Relaxed surfaces of Ti2B2Ag5 (P-3m1)

Miller indices refer to the conventional cell with roughly a = 3.0 Å, c = 34.1 Å. A slab's termination, or an adsorbate's site, needn't be the most stable one. Unless it was free, the lattice is the bulk crystal's, which may come from another functional.

A (0001) slab (10 Ag, 4 B and 4 Ti atoms), relaxed in r2SCAN with the first 14 atoms held:
18
Lattice="2.9794 0 0 -1.4897 2.5802 0 0 0 46.6402" pbc="T T F"
Ag 1.49 0.86 11.963
Ag 0 1.72 14.272
Ag 0 0 16.579
Ag 1.49 0.86 18.885
Ag 0 1.72 21.198
Ag 0 0 23.541
Ti 1.49 0.86 25.85
B 0 0 27.427
B 0 1.72 27.41
Ti 1.49 0.86 29.007
Ti 0 1.72 31.481
B 0 0 33.061
B 1.49 0.86 33.078
Ti 0 1.72 34.638
Ag 0 1.72 7.35
Ag 0 0 9.65
Ag 0 0 36.935
Ag 1.49 0.86 39.248

A (0001) slab (10 Ag, 4 B and 4 Ti atoms), relaxed in r2SCAN with the first 14 atoms held:
18
Lattice="2.9794 0 0 -1.4897 2.5802 0 0 0 46.647" pbc="T T F"
Ag 0 1.72 11.966
Ag 0 0 14.274
Ag 1.49 0.86 16.579
Ag 0 1.72 18.892
Ag 0 0 21.236
Ti 1.49 0.86 23.544
B 0 0 25.121
B 0 1.72 25.104
Ti 1.49 0.86 26.701
Ti 0 1.72 29.175
B 0 0 30.755
B 1.49 0.86 30.772
Ti 0 1.72 32.333
Ag 0 0 34.641
Ag 0 0 7.361
Ag 1.49 0.86 9.653
Ag 1.49 0.86 36.986
Ag 0 1.72 39.289
